Relaxed structures from a DFT study of the step PH3(g) → PH2* + H* (at two bonded surface atoms (bare Ge and bare Ge)) on otherwise H-covered Ge(110)

They can include metastable forms, forms that only their symmetry keeps from distorting, and reference structures, such as a clean host or a free molecule. Many lattices were held, and may come from another functional. Learned potentials proposed many of the starting structures, and made any amorphous part.

A slab (60 Ge, 25 H and 1 P atoms), relaxed in r2SCAN+rVV10 with the first 24 atoms held:
86
Lattice="12.0007 0 0 0 11.3144 0 0 0 21" pbc="T T F"
H 0 0.889 4.75
H 4 0.889 4.75
H 8.001 0.889 4.75
H 2 3.354 4.75
H 6 3.354 4.75
H 10.001 3.354 4.75
H 0 6.546 4.75
H 4 6.546 4.75
H 8.001 6.546 4.75
H 2 9.011 4.75
H 6 9.011 4.75
H 10.001 9.011 4.75
Ge 0 0 6.007
Ge 4 0 6.007
Ge 8.001 0 6.007
Ge 2 4.243 6.007
Ge 6 4.243 6.007
Ge 10.001 4.243 6.007
Ge 0 5.657 6.007
Ge 4 5.657 6.007
Ge 8.001 5.657 6.007
Ge 2 9.9 6.007
Ge 6 9.9 6.007
Ge 10.001 9.9 6.007
Ge 0.001 1.416 7.991
Ge 4 1.413 7.994
Ge 7.999 1.415 7.991
Ge 2.002 2.83 7.992
Ge 5.998 2.831 7.992
Ge 10 2.829 7.992
Ge 0.002 7.074 7.99
Ge 4 7.071 7.998
Ge 7.998 7.073 7.991
Ge 2.002 8.486 7.993
Ge 5.999 8.485 7.992
Ge 10 8.482 7.989
Ge 2.003 4.246 9.988
Ge 5.998 4.246 9.988
Ge 10.002 4.253 9.982
Ge 0.004 5.665 9.989
Ge 4.001 5.668 10.009
Ge 7.998 5.664 9.991
Ge 2.001 9.894 9.994
Ge 5.999 9.892 9.994
Ge 9.999 9.892 9.987
Ge 4.001 11.311 9.991
Ge 8.001 11.311 9.984
Ge 11.998 11.309 9.983
Ge 4.004 1.408 11.988
Ge 8.01 1.425 11.968
Ge 11.991 1.418 11.969
Ge 1.998 2.814 11.969
Ge 6.003 2.825 11.975
Ge 10.002 2.844 11.975
Ge 0 7.073 11.993
Ge 3.996 7.077 12.028
Ge 8 7.07 11.996
Ge 1.996 8.494 12.005
Ge 6.002 8.49 12.005
Ge 10 8.489 11.993
Ge 1.995 4.225 13.947
Ge 8.018 0.02 13.952
Ge 11.993 0.015 13.956
Ge 5.996 4.239 13.956
Ge 9.999 4.255 13.965
Ge 0.006 5.632 13.962
Ge 3.989 5.618 14.003
Ge 7.992 5.635 13.969
Ge 1.987 9.943 13.971
Ge 6.027 9.946 13.965
Ge 10.004 9.93 13.963
Ge 4.005 11.306 13.978
H 4.006 0.907 15.228
H 8.02 0.927 15.209
H 11.984 0.926 15.209
H 1.983 3.328 15.205
H 6.005 3.339 15.21
H 10.003 3.341 15.215
H 0.013 6.534 15.224
H 7.984 6.537 15.229
H 10 9.035 15.227
H 1.943 9.06 15.24
H 6.091 9.064 15.235
H 4.353 7.883 15.735
H 2.547 6.939 16.036
P 3.922 6.591 16.134

A slab (60 Ge, 25 H and 1 P atoms), relaxed in rev-vdW-DF2 with the first 24 atoms held:
86
Lattice="12.0007 0 0 0 11.3144 0 0 0 21" pbc="T T F"
H 0 0.889 4.75
H 4 0.889 4.75
H 8.001 0.889 4.75
H 2 3.354 4.75
H 6 3.354 4.75
H 10.001 3.354 4.75
H 0 6.546 4.75
H 4 6.546 4.75
H 8.001 6.546 4.75
H 2 9.011 4.75
H 6 9.011 4.75
H 10.001 9.011 4.75
Ge 0 0 6.007
Ge 4 0 6.007
Ge 8.001 0 6.007
Ge 2 4.243 6.007
Ge 6 4.243 6.007
Ge 10.001 4.243 6.007
Ge 0 5.657 6.007
Ge 4 5.657 6.007
Ge 8.001 5.657 6.007
Ge 2 9.9 6.007
Ge 6 9.9 6.007
Ge 10.001 9.9 6.007
Ge 0.002 1.403 8.036
Ge 4 1.402 8.038
Ge 7.998 1.403 8.037
Ge 2.003 2.842 8.037
Ge 5.998 2.843 8.037
Ge 10.001 2.84 8.036
Ge 0.003 7.064 8.033
Ge 4 7.059 8.045
Ge 7.998 7.062 8.034
Ge 2.003 8.498 8.038
Ge 5.999 8.497 8.037
Ge 10 8.493 8.034
Ge 4.001 0.007 10.083
Ge 7.999 0.004 10.077
Ge 11.997 0.002 10.075
Ge 2.005 4.239 10.08
Ge 5.997 4.241 10.08
Ge 10.002 4.248 10.071
Ge 0.005 5.679 10.081
Ge 4 5.685 10.111
Ge 7.998 5.678 10.082
Ge 2.002 9.882 10.091
Ge 5.996 9.879 10.09
Ge 9.998 9.879 10.081
Ge 4.005 1.395 12.128
Ge 8.011 1.416 12.105
Ge 11.985 1.408 12.105
Ge 1.996 2.825 12.106
Ge 6.002 2.842 12.116
Ge 10.001 2.864 12.113
Ge 0 7.058 12.138
Ge 7.998 7.055 12.141
Ge 9.998 8.5 12.139
Ge 3.994 7.059 12.191
Ge 1.995 8.508 12.155
Ge 6 8.501 12.152
Ge 1.997 4.201 14.139
Ge 4.004 0.01 14.179
Ge 8.021 0.045 14.15
Ge 11.987 0.039 14.154
Ge 5.992 4.219 14.153
Ge 9.998 4.239 14.167
Ge 0.013 5.638 14.162
Ge 3.988 5.61 14.213
Ge 7.985 5.642 14.17
Ge 1.979 9.939 14.173
Ge 6.031 9.942 14.164
Ge 10.002 9.918 14.165
H 4.007 0.98 15.416
H 8.026 1.004 15.394
H 11.974 1.004 15.394
H 1.975 3.253 15.377
H 6.01 3.266 15.386
H 10.003 3.266 15.401
H 0.025 6.591 15.413
H 7.974 6.599 15.418
H 1.924 9.009 15.434
H 6.108 9.01 15.426
H 9.998 8.972 15.421
H 4.398 7.883 15.959
H 2.545 6.991 16.235
P 3.918 6.596 16.361

A slab (60 Ge, 25 H and 1 P atoms), relaxed in PBEsol with the first 24 atoms held:
86
Lattice="12.0007 0 0 0 11.3144 0 0 0 21" pbc="T T F"
H 0 0.889 4.75
H 4 0.889 4.75
H 8.001 0.889 4.75
H 2 3.354 4.75
H 6 3.354 4.75
H 10.001 3.354 4.75
H 0 6.546 4.75
H 4 6.546 4.75
H 8.001 6.546 4.75
H 2 9.011 4.75
H 6 9.011 4.75
H 10.001 9.011 4.75
Ge 0 0 6.007
Ge 4 0 6.007
Ge 8.001 0 6.007
Ge 2 4.243 6.007
Ge 6 4.243 6.007
Ge 10.001 4.243 6.007
Ge 0 5.657 6.007
Ge 4 5.657 6.007
Ge 8.001 5.657 6.007
Ge 2 9.9 6.007
Ge 6 9.9 6.007
Ge 10.001 9.9 6.007
Ge 0.001 1.411 8.003
Ge 4 1.41 8.004
Ge 8 1.411 8.003
Ge 2.002 2.834 8.003
Ge 5.999 2.834 8.003
Ge 10.001 2.833 8.003
Ge 0.001 7.07 8.001
Ge 4 7.067 8.011
Ge 7.999 7.07 8.001
Ge 2.001 8.49 8.004
Ge 5.999 8.489 8.003
Ge 10.001 8.488 8.001
Ge 4.001 0 10.013
Ge 2.003 4.245 10.012
Ge 5.998 4.245 10.012
Ge 10.001 4.251 10.006
Ge 0.003 5.67 10.014
Ge 4 5.675 10.04
Ge 7.998 5.669 10.014
Ge 2.002 9.889 10.02
Ge 5.999 9.888 10.02
Ge 10.001 9.887 10.015
Ge -0.001 11.312 10.01
Ge 8.002 11.312 10.01
Ge 4.001 1.408 12.021
Ge 8.01 1.418 12.009
Ge 11.992 1.417 12.01
Ge 1.997 2.827 12.011
Ge 6.004 2.827 12.011
Ge 10.002 2.849 12.016
Ge 0.002 7.066 12.036
Ge 8 7.065 12.037
Ge 1.999 8.495 12.047
Ge 6.002 8.493 12.045
Ge 10.001 8.49 12.036
Ge 4 7.067 12.083
Ge 4.001 0.003 14.026
Ge 8.014 0.02 14.012
Ge 11.988 0.02 14.013
Ge 2.002 4.223 14.007
Ge 6 4.223 14.008
Ge 10.002 4.25 14.022
Ge 0.013 5.63 14.02
Ge 7.99 5.63 14.021
Ge 1.985 9.945 14.021
Ge 6.017 9.945 14.019
Ge 10.001 9.925 14.02
Ge 4.001 5.608 14.07
H 4.002 0.936 15.28
H 8.019 0.948 15.269
H 11.981 0.949 15.27
H 1.982 3.302 15.256
H 6.018 3.303 15.257
H 10.002 3.315 15.274
H 0.024 6.551 15.285
H 7.979 6.551 15.285
H 1.957 9.037 15.296
H 6.044 9.036 15.294
H 10.001 9.013 15.289
H 2.948 7.483 15.928
H 5.017 7.517 15.916
P 4 6.545 16.213
